Relaxed structures from a DFT study of the reaction O-Hf(C5H5)(NMe2)2* + H2O → O-Hf(C5H5)(NMe2)(OH)* + HNMe2 (co-reactant's ligand exchange; following O-H* + HfCp(NMe2)3 → O-Hf(C5H5)(NMe2)2* + HNMe2; the grafted Hf is bonded to one O of the surface) on α-cristobalite SiO2(101) with 4.9 single silanols per nm²

They can include metastable forms and reference structures, such as a clean host or a free molecule. Learned potentials proposed many of the starting structures, and made any amorphous part.

A slab (C9H34HfN2O65Si32), relaxed in r2SCAN+rVV10 with the first 40 atoms held:
143
Lattice="12.8567 0 0 -2.0524 12.6918 0 0 0 27.5" pbc="T T F"
H 7.08 2.814 6
H 3.353 5.987 6
H -0.375 9.16 6
H 8.755 12.333 6
H 1.73 0.184 6.474
H 10.859 3.357 6.474
H 7.132 6.53 6.474
H 3.405 9.703 6.474
O 5.86 1.102 7.332
O 2.133 4.275 7.332
O 11.262 7.448 7.332
O 7.535 10.621 7.332
Si 6.589 2.542 7.355
Si 2.862 5.715 7.355
Si -0.866 8.888 7.355
Si 8.264 12.061 7.355
Si 2.254 0.294 7.843
O 9.266 0.518 7.774
Si 11.383 3.467 7.843
O 5.539 3.691 7.774
Si 7.656 6.64 7.843
O 1.812 6.864 7.774
Si 3.929 9.813 7.843
O 10.942 10.037 7.774
O 0 2.816 7.898
O 9.129 5.989 7.898
O 5.402 9.162 7.898
O 1.675 12.335 7.898
Si 5.232 0.017 8.345
O 2.383 1.84 8.29
Si 1.505 3.19 8.345
O 11.512 5.013 8.29
Si 10.634 6.363 8.345
O 7.785 8.186 8.29
Si 6.907 9.536 8.345
O 4.058 11.358 8.29
O 7.806 2.577 8.414
O 4.078 5.75 8.414
O 0.351 8.923 8.414
O 9.48 12.096 8.414
Si 9.104 1.72 8.844
O 10.409 2.671 8.866
Si 5.38 4.895 8.852
O 6.681 5.851 8.862
Si 1.649 8.064 8.854
O 2.952 9.019 8.864
Si 10.778 11.238 8.852
O -0.774 12.192 8.865
O 1.555 3.816 9.833
O 10.668 7.009 9.822
O 6.944 10.184 9.819
O 5.216 0.611 9.85
O 8.877 1.143 10.333
O 1.454 7.471 10.345
O 10.557 10.679 10.349
O 5.219 4.33 10.357
O 0.135 2.13 11.242
O 9.26 5.311 11.23
O 5.479 8.51 11.207
Si 4.617 0.399 11.337
Si 0.907 3.554 11.282
Si 10.02 6.74 11.269
Si 6.274 9.918 11.254
O 1.784 11.686 11.431
O -0.134 4.742 11.616
O 8.985 7.925 11.623
O 5.257 11.126 11.594
O 3.62 1.622 11.692
Si 9.433 1.333 11.838
Si 5.719 4.552 11.883
Si 1.951 7.665 11.875
Si 11.08 10.834 11.875
O 10.897 0.674 11.97
O -0.311 10.194 12.014
O 7.186 3.925 12.127
O 3.43 7.048 12.078
O 9.569 2.89 12.239
Si 12.419 1.075 12.324
O 5.84 6.12 12.261
Si 4.96 7.47 12.344
O 2.063 9.216 12.276
O -1.652 12.391 12.315
O 5.841 0.458 12.403
O 2.05 3.568 12.428
Si 8.741 4.272 12.367
O 11.19 6.757 12.388
O 7.428 9.922 12.383
Si 1.202 10.579 12.478
Si 5.098 12.263 12.731
O 8.425 0.552 12.83
Si 3.412 2.779 12.808
O 4.662 3.797 12.838
Si -0.358 5.878 12.75
O 0.927 6.854 12.835
Si 8.749 9.066 12.751
O 10.018 10.062 12.823
O -0.289 1.838 13.759
O 8.977 4.94 13.834
O 5.118 8.19 13.803
O 1.311 11.068 13.984
H 9.889 4.923 14.155
O -0.716 5.16 14.17
H 6.01 8.183 14.177
O 8.39 8.371 14.179
H -0.274 8.989 14.197
H 4.756 10.598 14.185
O 4.896 11.554 14.189
O 3.342 2.172 14.312
H -0.327 4.29 14.317
H 8.778 7.51 14.367
H 12.56 1.3 14.558
H 2.637 1.594 14.649
H 4.527 0.96 14.942
H 10.963 8.822 14.874
H 3.541 12.497 15.02
C -0.836 8.971 15.128
O 4.844 0.215 15.486
H -0.515 8.076 15.692
H 3.112 8.765 15.782
N -0.65 10.185 15.894
H -1.788 12.524 15.857
Hf 1.116 11.267 15.972
H 0.502 1.582 16.243
N 2.192 0.353 16.511
C 0.754 0.545 16.526
H 4.322 11.045 16.55
C 2.785 9.429 16.571
H 10.316 10.098 16.833
C 3.424 10.627 16.974
H 2.528 2.371 17.074
C -1.47 10.103 17.087
H 0.957 8.424 17.345
H 3.884 1.284 17.369
C 2.799 1.353 17.387
C 1.653 9.247 17.399
H 0.318 0.41 17.528
H -1.273 9.18 17.659
H -1.294 10.945 17.758
C 2.677 11.193 18.026
C 1.584 10.338 18.296
H 2.459 1.233 18.427
H 2.903 12.117 18.536
H 0.827 10.491 19.05

A slab (C9H34HfN2O65Si32), relaxed in r2SCAN+rVV10 with the first 40 atoms held:
143
Lattice="12.8567 0 0 -2.0524 12.6918 0 0 0 27.5" pbc="T T F"
H 7.08 2.814 6
H 3.353 5.987 6
H -0.375 9.16 6
H 8.755 12.333 6
H 1.73 0.184 6.474
H 10.859 3.357 6.474
H 7.132 6.53 6.474
H 3.405 9.703 6.474
O 5.86 1.102 7.332
O 2.133 4.275 7.332
O 11.262 7.448 7.332
O 7.535 10.621 7.332
Si 6.589 2.542 7.355
Si 2.862 5.715 7.355
Si -0.866 8.888 7.355
Si 8.264 12.061 7.355
Si 2.254 0.294 7.843
O 9.266 0.518 7.774
Si 11.383 3.467 7.843
O 5.539 3.691 7.774
Si 7.656 6.64 7.843
O 1.812 6.864 7.774
Si 3.929 9.813 7.843
O 10.942 10.037 7.774
O 0 2.816 7.898
O 9.129 5.989 7.898
O 5.402 9.162 7.898
O 1.675 12.335 7.898
Si 5.232 0.017 8.345
O 2.383 1.84 8.29
Si 1.505 3.19 8.345
O 11.512 5.013 8.29
Si 10.634 6.363 8.345
O 7.785 8.186 8.29
Si 6.907 9.536 8.345
O 4.058 11.358 8.29
O 7.806 2.577 8.414
O 4.078 5.75 8.414
O 0.351 8.923 8.414
O 9.48 12.096 8.414
Si 9.108 1.724 8.842
O 10.409 2.678 8.863
Si 5.375 4.887 8.854
O 6.675 5.848 8.864
Si 1.648 8.063 8.854
O 2.954 9.016 8.866
Si 10.778 11.239 8.854
O -0.772 12.188 8.865
O 1.569 3.883 9.793
O 10.681 7.017 9.816
O 6.915 10.147 9.84
O 5.218 0.614 9.853
O 8.928 1.159 10.338
O 5.192 4.268 10.337
O 1.442 7.485 10.351
O 10.554 10.692 10.358
O 0.215 2.112 11.122
Si 0.924 3.569 11.228
O 9.162 5.391 11.198
Si 4.637 0.384 11.347
Si 10.006 6.771 11.252
Si 6.292 9.959 11.314
O 5.471 8.56 11.367
O 1.844 11.639 11.404
O -0.164 4.713 11.578
O 9.027 8.001 11.601
O 3.597 1.56 11.732
O 5.336 11.209 11.656
Si 9.471 1.424 11.838
Si 5.684 4.478 11.867
Si 1.922 7.644 11.888
Si 11.088 10.87 11.877
O 10.942 0.796 12.036
O -0.308 10.215 12.024
O 7.167 3.885 12.108
O 3.403 7.029 12.09
O 9.609 2.997 12.182
O 5.81 6.061 12.175
Si 12.488 1.147 12.291
O 2.082 3.621 12.344
Si 8.7 4.322 12.33
O 2.028 9.184 12.344
O -1.631 12.43 12.294
O 5.844 0.47 12.424
O 11.163 6.72 12.382
Si 4.943 7.403 12.368
O 7.48 9.962 12.411
Si 1.21 10.58 12.459
Si -0.387 5.829 12.729
O 8.442 0.699 12.832
Si 3.358 2.735 12.829
O 0.892 6.818 12.833
Si 8.793 9.098 12.768
Si 5.149 12.355 12.793
O 4.657 3.716 12.855
O 10.063 10.098 12.87
O -0.179 1.958 13.699
O 8.917 4.999 13.801
O 5.08 7.899 13.921
H 0.737 1.991 14.022
O 1.294 11.155 13.951
H 9.822 4.952 14.14
O -0.73 5.085 14.139
H -0.489 4.149 14.185
H 5.975 8.081 14.237
O 8.469 8.344 14.176
O 5.054 11.654 14.235
O 2.917 2.198 14.273
H 8.765 7.43 14.259
H 4.252 10.322 14.578
H 3.092 1.38 14.845
H 3.681 8.892 14.828
H -0.829 12.449 14.758
H 4.434 12.002 15.018
O 3.557 9.818 15.077
H 5.116 1.483 15.435
H 1.137 8.036 15.551
C 1.363 0.168 15.758
H 0.921 1.17 15.793
H 6.844 1.303 15.767
Hf 1.862 11.136 15.839
H -0.938 9.674 15.986
N 2.78 0.227 16.104
C 5.836 1.067 16.137
C 1.067 8.772 16.34
N 3.619 12.309 16.267
H -1.275 12.251 16.463
C -0.031 9.631 16.573
H 5.602 12.073 16.988
H 5.719 1.585 17.096
H 2.753 2.056 17.176
C 2.91 0.982 17.347
C 2.053 9.053 17.314
H 4.521 10.724 17.343
C 4.573 11.81 17.264
H 3.017 8.575 17.393
C 0.285 10.451 17.679
H 3.896 0.851 17.792
H 2.167 0.664 18.093
C 1.579 10.099 18.135
H -0.349 11.21 18.108
H 4.374 12.243 18.254
H 2.102 10.544 18.969

A slab (C9H34HfN2O65Si32), relaxed in r2SCAN+rVV10 with the first 40 atoms held:
143
Lattice="12.8567 0 0 -2.0524 12.6918 0 0 0 27.5" pbc="T T F"
H 7.08 2.814 6
H 3.353 5.987 6
H -0.375 9.16 6
H 8.755 12.333 6
H 1.73 0.184 6.474
H 10.859 3.357 6.474
H 7.132 6.53 6.474
H 3.405 9.703 6.474
O 5.86 1.102 7.332
O 2.133 4.275 7.332
O 11.262 7.448 7.332
O 7.535 10.621 7.332
Si 6.589 2.542 7.355
Si 2.862 5.715 7.355
Si -0.866 8.888 7.355
Si 8.264 12.061 7.355
Si 2.254 0.294 7.843
O 9.266 0.518 7.774
Si 11.383 3.467 7.843
O 5.539 3.691 7.774
Si 7.656 6.64 7.843
O 1.812 6.864 7.774
Si 3.929 9.813 7.843
O 10.942 10.037 7.774
O 0 2.816 7.898
O 9.129 5.989 7.898
O 5.402 9.162 7.898
O 1.675 12.335 7.898
Si 5.232 0.017 8.345
O 2.383 1.84 8.29
Si 1.505 3.19 8.345
O 11.512 5.013 8.29
Si 10.634 6.363 8.345
O 7.785 8.186 8.29
Si 6.907 9.536 8.345
O 4.058 11.358 8.29
O 7.806 2.577 8.414
O 4.078 5.75 8.414
O 0.351 8.923 8.414
O 9.48 12.096 8.414
Si 9.104 1.72 8.846
Si 5.381 4.896 8.849
O 10.41 2.671 8.866
O 6.681 5.851 8.862
Si 1.648 8.063 8.855
O 2.952 9.019 8.864
Si 10.777 11.238 8.856
O -0.773 12.191 8.865
O 1.56 3.821 9.829
O 10.673 7.012 9.82
O 6.947 10.191 9.815
O 5.209 0.593 9.858
O 8.874 1.153 10.338
O 1.456 7.459 10.341
O 5.221 4.332 10.355
O 10.552 10.692 10.356
O 0.179 2.11 11.244
O 9.27 5.309 11.223
O 5.466 8.529 11.196
Si 6.276 9.93 11.25
Si 0.918 3.549 11.278
Si 10.03 6.739 11.268
Si 4.632 0.391 11.355
O 1.794 11.687 11.492
O -0.146 4.716 11.61
O 8.992 7.92 11.626
O 5.268 11.142 11.597
O 3.647 1.628 11.707
Si 9.445 1.339 11.839
O 10.915 0.694 11.944
Si 5.734 4.575 11.873
Si 1.952 7.648 11.873
Si 11.078 10.832 11.884
O -0.314 10.188 12.004
O 7.192 3.934 12.122
O 3.438 7.041 12.075
O 9.574 2.896 12.25
O 5.863 6.144 12.237
Si 12.433 1.076 12.335
Si 4.964 7.483 12.332
O 2.055 9.197 12.274
O -1.653 12.383 12.347
O 5.864 0.476 12.408
O 2.077 3.605 12.409
Si 8.747 4.279 12.365
O 11.202 6.747 12.384
O 7.431 9.919 12.377
Si 1.192 10.556 12.506
Si -0.355 5.853 12.747
Si 5.115 12.273 12.741
O 8.45 0.552 12.839
Si 3.433 2.806 12.783
O 4.669 3.841 12.841
O 0.939 6.817 12.829
Si 8.748 9.06 12.752
O 10.017 10.054 12.83
O 12.533 1.847 13.769
O 8.973 4.96 13.829
O 5.127 8.196 13.794
O 1.271 10.988 14.028
O 3.279 2.09 14.246
H -0.429 4.196 14.236
H 9.881 4.941 14.162
O -0.706 5.118 14.162
H 6.021 8.191 14.163
O 8.372 8.358 14.173
H -0.252 8.849 14.181
H 4.779 10.598 14.176
O 4.896 11.557 14.192
H 8.745 7.488 14.352
H -0.038 1.332 14.533
H 10.969 8.67 14.815
H 4.319 0.727 14.99
H 3.104 2.649 15.007
C -0.834 8.792 15.099
H 3.473 12.427 15.079
O 4.757 0.078 15.57
H -0.538 7.863 15.623
H 3.069 8.522 15.572
H -1.625 12.348 15.795
N -0.648 9.965 15.924
Hf 1.13 11.023 16.038
H 0.828 1.384 16.135
C 2.802 9.135 16.422
H 4.368 10.727 16.413
C 0.859 0.347 16.525
H 10.305 9.806 16.827
N 0.166 12.668 16.837
C 3.484 10.296 16.856
C -1.486 9.847 17.101
H 0.995 8.119 17.237
H 2.76 1.964 17.332
C 1.713 8.922 17.301
H 0.207 0.349 17.414
H -1.27 8.926 17.672
C 2.788 0.941 17.752
H -1.343 10.693 17.776
H 3.829 0.715 17.971
C 2.813 10.805 17.986
C 1.718 9.956 18.265
H 3.097 11.685 18.543
H 2.232 0.985 18.701
H 1.002 10.079 19.065

A slab (C9H34HfN2O65Si32), relaxed in r2SCAN+rVV10 with the first 40 atoms held:
143
Lattice="12.8567 0 0 -2.0524 12.6918 0 0 0 27.5" pbc="T T F"
H 7.08 2.814 6
H 3.353 5.987 6
H -0.375 9.16 6
H 8.755 12.333 6
H 1.73 0.184 6.474
H 10.859 3.357 6.474
H 7.132 6.53 6.474
H 3.405 9.703 6.474
O 5.86 1.102 7.332
O 2.133 4.275 7.332
O 11.262 7.448 7.332
O 7.535 10.621 7.332
Si 6.589 2.542 7.355
Si 2.862 5.715 7.355
Si -0.866 8.888 7.355
Si 8.264 12.061 7.355
Si 2.254 0.294 7.843
O 9.266 0.518 7.774
Si 11.383 3.467 7.843
O 5.539 3.691 7.774
Si 7.656 6.64 7.843
O 1.812 6.864 7.774
Si 3.929 9.813 7.843
O 10.942 10.037 7.774
O 0 2.816 7.898
O 9.129 5.989 7.898
O 5.402 9.162 7.898
O 1.675 12.335 7.898
Si 5.232 0.017 8.345
O 2.383 1.84 8.29
Si 1.505 3.19 8.345
O 11.512 5.013 8.29
Si 10.634 6.363 8.345
O 7.785 8.186 8.29
Si 6.907 9.536 8.345
O 4.058 11.358 8.29
O 7.806 2.577 8.414
O 4.078 5.75 8.414
O 0.351 8.923 8.414
O 9.48 12.096 8.414
Si 10.777 11.235 8.845
Si 9.11 1.721 8.852
O 10.408 2.68 8.863
Si 5.378 4.891 8.863
O 6.68 5.847 8.864
Si 1.648 8.064 8.855
O 2.953 9.017 8.865
O -0.777 12.191 8.866
O 5.237 0.621 9.846
O 1.485 3.884 9.801
O 10.655 7.037 9.802
O 6.958 10.173 9.822
O 10.549 10.629 10.323
O 8.961 1.152 10.358
O 5.206 4.336 10.377
O 1.447 7.488 10.353
O 0.136 2.176 11.224
O 9.23 5.359 11.222
Si 9.995 6.787 11.242
O 5.488 8.514 11.228
Si 4.614 0.399 11.322
Si 0.872 3.624 11.267
Si 6.278 9.93 11.256
O 1.753 11.691 11.346
O 8.954 7.974 11.584
O 5.27 11.15 11.561
O 3.624 1.624 11.672
O -0.177 4.775 11.699
Si 11.072 10.829 11.839
Si 9.44 1.384 11.889
Si 5.679 4.536 11.919
Si 1.931 7.692 11.886
O -0.326 10.182 12.031
O 3.41 7.082 12.104
O 10.917 0.792 12.173
O 7.166 3.959 12.168
O -1.641 12.403 12.18
Si 12.486 1.111 12.335
O 9.538 2.95 12.261
O 2.088 3.668 12.32
O 5.782 6.106 12.304
O 11.172 6.847 12.339
O 2.06 9.248 12.284
O 5.806 0.407 12.421
Si 8.718 4.335 12.377
Si 4.944 7.482 12.359
O 7.423 9.948 12.4
Si 1.191 10.609 12.42
Si 8.748 9.086 12.743
Si 5.097 12.254 12.737
O 8.391 0.594 12.828
Si 3.35 2.768 12.79
Si -0.409 5.956 12.794
O 10.019 10.087 12.826
O 4.654 3.735 12.885
O 0.903 6.903 12.858
O -0.024 1.739 13.807
O 8.983 5.038 13.827
O 5.119 8.213 13.816
O 1.311 11.191 13.904
H 0.935 1.875 13.969
H 9.919 5.1 14.084
H 4.881 10.525 14.108
O 2.825 2.137 14.177
O 11.961 5.406 14.23
H 6.013 8.198 14.183
O 8.438 8.354 14.166
O 4.975 11.484 14.164
H 8.738 7.442 14.259
H 3.234 1.469 14.829
H -0.498 4.708 14.8
H 10.726 11.579 14.888
H -0.724 12.636 14.939
H 3.086 8.855 15.181
H -0.435 2.689 15.256
H 5.671 0.468 15.364
C -1.41 12.052 15.566
H 5.2 2.12 15.786
O -0.32 3.417 15.895
Hf 1.253 11.299 15.876
C 5.13 1.069 16.098
C 2.77 9.35 16.088
H 0.102 0.08 16.196
N 3.733 0.644 16.185
H 4.308 10.945 16.348
H 10.549 9.74 16.416
N -0.684 11.072 16.357
H 11.777 3.377 16.482
H 0.917 8.248 16.641
C 3.423 10.444 16.709
H 3.037 2.498 16.933
C 1.631 9.027 16.863
H 5.646 0.976 17.064
C -1.59 10.224 17.092
C 3.026 1.431 17.192
H 1.983 1.119 17.264
H -1.05 9.444 17.625
H 10.685 10.801 17.825
C 2.69 10.791 17.869
C 1.586 9.918 17.964
H 3.486 1.323 18.184
H 2.926 11.597 18.549
H 0.829 9.944 18.733

A slab (C9H34HfN2O65Si32), relaxed in r2SCAN+rVV10 with the first 40 atoms held:
143
Lattice="12.8567 0 0 -2.0524 12.6918 0 0 0 27.5" pbc="T T F"
H 7.08 2.814 6
H 3.353 5.987 6
H -0.375 9.16 6
H 8.755 12.333 6
H 1.73 0.184 6.474
H 10.859 3.357 6.474
H 7.132 6.53 6.474
H 3.405 9.703 6.474
O 5.86 1.102 7.332
O 2.133 4.275 7.332
O 11.262 7.448 7.332
O 7.535 10.621 7.332
Si 6.589 2.542 7.355
Si 2.862 5.715 7.355
Si -0.866 8.888 7.355
Si 8.264 12.061 7.355
Si 2.254 0.294 7.843
O 9.266 0.518 7.774
Si 11.383 3.467 7.843
O 5.539 3.691 7.774
Si 7.656 6.64 7.843
O 1.812 6.864 7.774
Si 3.929 9.813 7.843
O 10.942 10.037 7.774
O 0 2.816 7.898
O 9.129 5.989 7.898
O 5.402 9.162 7.898
O 1.675 12.335 7.898
Si 5.232 0.017 8.345
O 2.383 1.84 8.29
Si 1.505 3.19 8.345
O 11.512 5.013 8.29
Si 10.634 6.363 8.345
O 7.785 8.186 8.29
Si 6.907 9.536 8.345
O 4.058 11.358 8.29
O 7.806 2.577 8.414
O 4.078 5.75 8.414
O 0.351 8.923 8.414
O 9.48 12.096 8.414
Si 9.1 1.719 8.843
O 10.409 2.667 8.868
Si 5.381 4.893 8.855
O 6.681 5.849 8.863
Si 1.65 8.066 8.852
O 2.954 9.019 8.864
Si 10.776 11.237 8.853
O -0.776 12.192 8.865
O 5.234 0.632 9.846
O 1.513 3.808 9.836
O 10.682 7.017 9.817
O 6.984 10.179 9.815
O 8.826 1.144 10.322
O 10.565 10.655 10.344
O 5.221 4.333 10.366
O 1.468 7.489 10.352
O 9.334 5.279 11.224
O 5.537 8.477 11.185
Si 6.315 9.898 11.244
Si 4.647 0.387 11.333
Si 0.94 3.581 11.325
Si 10.053 6.728 11.267
O 1.778 11.685 11.336
O 0.2 2.148 11.403
O 8.988 7.889 11.627
O 5.282 11.091 11.564
O -0.09 4.771 11.694
O 10.9 0.628 11.82
Si 9.434 1.293 11.811
O 3.665 1.598 11.754
Si 5.757 4.533 11.884
Si 1.98 7.696 11.875
Si 11.084 10.826 11.868
O -0.302 10.187 12.031
O 7.235 3.927 12.092
O 3.459 7.078 12.082
O 9.591 2.844 12.235
O 5.856 6.099 12.281
Si 4.999 7.463 12.331
O 2.098 9.251 12.277
O -1.661 12.379 12.298
O 5.852 0.373 12.417
Si 12.363 1.045 12.369
O 2.161 3.66 12.381
Si 8.793 4.24 12.351
O 11.218 6.785 12.384
O 7.46 9.899 12.386
Si 1.217 10.606 12.41
Si 5.127 12.198 12.736
O 8.443 0.509 12.819
Si 3.451 2.786 12.831
Si -0.326 5.934 12.8
Si 8.777 9.034 12.752
O 10.055 10.02 12.834
O 4.751 3.749 12.873
O 0.961 6.916 12.859
O 9.023 4.913 13.821
O 5.175 8.204 13.784
O 12.169 1.572 13.874
O 1.347 11.194 13.894
H 6.073 8.189 14.144
H 4.918 10.46 14.088
H 9.933 4.883 14.151
O 8.435 8.33 14.185
O 4.978 11.422 14.158
H -0.099 2.191 14.343
O 3.073 2.263 14.31
O -0.688 5.318 14.253
H 8.767 7.434 14.311
H -0.071 4.67 14.647
H 1.418 0.091 14.925
H 3.445 1.511 14.917
H 10.79 11.76 14.921
H 1.759 2.998 14.978
H 3.031 8.787 15.156
O 0.87 3.321 15.289
H 5.842 0.406 15.362
C -1.317 12.219 15.574
H 5.453 2.063 15.847
Hf 1.329 11.314 15.857
C 5.332 1.005 16.117
C 2.747 9.294 16.067
H 0.218 0.259 16.211
N 3.913 0.646 16.187
H 0.845 3.171 16.238
H 4.368 10.803 16.322
N -0.61 11.222 16.368
H 10.557 9.979 16.475
H 0.835 8.297 16.623
C 3.46 10.349 16.687
C 1.593 9.034 16.845
H 5.839 0.845 17.078
H 3.346 2.487 17.063
C -1.543 10.429 17.132
C 3.26 1.406 17.248
H 2.201 1.143 17.311
H -1.037 9.625 17.661
C 2.752 10.734 17.85
C 1.602 9.923 17.949
H 10.778 11.044 17.869
H 3.714 1.21 18.229
H 3.035 11.523 18.531
H 0.853 9.99 18.722

A slab (C9H32HfN2O64Si32), relaxed in r2SCAN+rVV10 with the first 40 atoms held:
140
Lattice="12.8567 0 0 -2.0524 12.6918 0 0 0 27.5" pbc="T T F"
H 7.08 2.814 6
H 3.353 5.987 6
H -0.375 9.16 6
H 8.755 12.333 6
H 1.73 0.184 6.474
H 10.859 3.357 6.474
H 7.132 6.53 6.474
H 3.405 9.703 6.474
O 5.86 1.102 7.332
O 2.133 4.275 7.332
O 11.262 7.448 7.332
O 7.535 10.621 7.332
Si 6.589 2.542 7.355
Si 2.862 5.715 7.355
Si -0.866 8.888 7.355
Si 8.264 12.061 7.355
Si 2.254 0.294 7.843
O 9.266 0.518 7.774
Si 11.383 3.467 7.843
O 5.539 3.691 7.774
Si 7.656 6.64 7.843
O 1.812 6.864 7.774
Si 3.929 9.813 7.843
O 10.942 10.037 7.774
O 0 2.816 7.898
O 9.129 5.989 7.898
O 5.402 9.162 7.898
O 1.675 12.335 7.898
Si 5.232 0.017 8.345
O 2.383 1.84 8.29
Si 1.505 3.19 8.345
O 11.512 5.013 8.29
Si 10.634 6.363 8.345
O 7.785 8.186 8.29
Si 6.907 9.536 8.345
O 4.058 11.358 8.29
O 7.806 2.577 8.414
O 4.078 5.75 8.414
O 0.351 8.923 8.414
O 9.48 12.096 8.414
Si 9.108 1.721 8.851
O 10.408 2.678 8.864
Si 5.376 4.891 8.86
O 6.68 5.846 8.864
Si 1.649 8.064 8.853
O 2.954 9.017 8.865
Si 10.778 11.238 8.85
O -0.774 12.19 8.865
O 5.221 0.624 9.847
O 1.535 3.872 9.798
O 10.662 7.005 9.824
O 6.955 10.168 9.824
O 10.553 10.669 10.345
O 8.937 1.156 10.355
O 5.186 4.335 10.37
O 1.443 7.489 10.35
O 0.136 2.149 11.176
Si 0.876 3.592 11.234
O 9.182 5.354 11.229
O 5.474 8.508 11.223
Si 4.602 0.398 11.325
Si 9.988 6.759 11.261
Si 6.269 9.922 11.254
O 1.754 11.681 11.349
O -0.186 4.761 11.58
O 8.982 7.975 11.599
O 5.26 11.142 11.558
O 3.604 1.613 11.695
Si 9.422 1.379 11.885
Si 5.649 4.533 11.913
Si 1.912 7.683 11.887
Si 11.059 10.867 11.87
O 10.903 0.796 12.136
O 3.393 7.081 12.112
O -0.343 10.213 12.065
O 7.128 3.934 12.156
Si 12.461 1.147 12.341
O 9.513 2.946 12.266
O 2.044 3.646 12.338
O 5.769 6.103 12.3
O 2.023 9.233 12.305
O -1.659 12.432 12.254
O 5.802 0.41 12.415
Si 8.674 4.319 12.375
O 11.142 6.756 12.395
Si 4.931 7.479 12.358
O 7.412 9.931 12.399
Si 1.184 10.615 12.436
Si -0.399 5.876 12.735
Si 5.084 12.246 12.734
O 8.383 0.579 12.828
Si 3.324 2.763 12.808
O 0.876 6.868 12.832
Si 8.747 9.089 12.752
O 10.002 10.107 12.84
O 4.615 3.748 12.879
O -0.136 1.886 13.775
O 8.91 5.018 13.833
O 5.106 8.211 13.814
O 1.336 11.207 13.913
H 0.8 1.962 14.037
O -0.738 5.136 14.149
H 4.859 10.511 14.097
O 2.827 2.16 14.213
H -0.433 4.224 14.24
H 9.82 4.979 14.159
H 6.001 8.2 14.181
O 8.437 8.354 14.174
O 4.942 11.471 14.156
H 8.724 7.438 14.262
H 1.375 0.014 14.907
H 3.257 1.499 14.862
H 10.751 11.676 14.913
H 3.061 8.839 15.226
H 5.719 0.484 15.329
C -1.364 12.156 15.562
H 5.275 2.143 15.757
Hf 1.295 11.342 15.884
C 5.201 1.092 16.072
C 2.763 9.358 16.126
H 0.169 0.209 16.18
N 3.802 0.681 16.19
H 4.343 10.918 16.349
N -0.647 11.18 16.371
H 10.551 9.895 16.488
H 0.884 8.316 16.71
C 3.448 10.447 16.724
C 1.62 9.081 16.913
H 5.737 0.995 17.026
H 3.159 2.535 16.981
C -1.566 10.377 17.142
C 3.132 1.465 17.225
H 2.087 1.166 17.319
H -1.041 9.597 17.69
C 2.731 10.834 17.88
H 10.735 10.99 17.864
C 1.603 9.994 17.997
H 3.614 1.337 18.204
H 2.992 11.645 18.544
H 0.853 10.053 18.77
